Relaxed structures: Ca2ZnIn3

In Ca2ZnIn3, every Ca atom was replaced by Y or La. Each began in the structure of Ca2ZnIn3, and the atoms and the lattice relaxed within its symmetry.

Ca2ZnIn3 (Cm), relaxed in r2SCAN:
{"group": "Cm", "cell": {"a": 11.264, "b": 4.803, "c": 7.663, "beta": 132.58}, "sites": [["Ca", "2a", 0.0052, 0, 0.0047], ["Ca", "2a", 0.4265, 0.5, 0.4269], ["In", "2a", 0.1286, 0.5, 0.8175], ["In", "2a", 0.2928, 0, 0.5944], ["In", "2a", 0.3205, 0, 0.0337], ["Zn", "2a", 0.1364, 0.5, 0.4461]]}

Y2ZnIn3 (Cm), relaxed in r2SCAN:
{"group": "Cm", "cell": {"a": 10.98, "b": 4.765, "c": 7.297, "beta": 131.28}, "sites": [["In", "2a", 0.1315, 0.5, 0.8531], ["In", "2a", 0.2879, 0, 0.542], ["In", "2a", 0.3165, 0, 0.0657], ["Y", "2a", 0.4574, 0.5, 0.4567], ["Y", "2a", 0.4765, 0.5, 0.9734], ["Zn", "2a", 0.1401, 0.5, 0.4324]]}

La2ZnIn3 (Cm), relaxed in r2SCAN:
{"group": "Cm", "cell": {"a": 11.534, "b": 4.875, "c": 7.945, "beta": 133.2}, "sites": [["In", "2a", 0.1321, 0.5, 0.8331], ["In", "2a", 0.2909, 0, 0.557], ["In", "2a", 0.3155, 0, 0.0594], ["La", "2a", 0.4493, 0.5, 0.4474], ["La", "2a", 0.4829, 0.5, 0.9789], ["Zn", "2a", 0.1393, 0.5, 0.4475]]}

Y2ZnIn3 (Cm), held on the lattice of Ca2ZnIn3, relaxed in PBEsol:
{"group": "Cm", "cell": {"a": 11.112, "b": 4.777, "c": 7.531, "beta": 132.23}, "sites": [["In", "2a", 0.1316, 0.5, 0.8491], ["In", "2a", 0.2862, 0, 0.536], ["In", "2a", 0.3175, 0, 0.0696], ["Y", "2a", 0.4579, 0.5, 0.4563], ["Y", "2a", 0.4753, 0.5, 0.9695], ["Zn", "2a", 0.1415, 0.5, 0.4428]]}

Y2ZnIn3 (Cm), held on the lattice of Ca2ZnIn3, relaxed in r2SCAN:
{"group": "Cm", "cell": {"a": 11.265, "b": 4.803, "c": 7.664, "beta": 132.59}, "sites": [["In", "2a", 0.1314, 0.5, 0.8503], ["In", "2a", 0.286, 0, 0.5351], ["In", "2a", 0.3177, 0, 0.0688], ["Y", "2a", 0.4581, 0.5, 0.4562], ["Y", "2a", 0.4753, 0.5, 0.9687], ["Zn", "2a", 0.1413, 0.5, 0.4442]]}
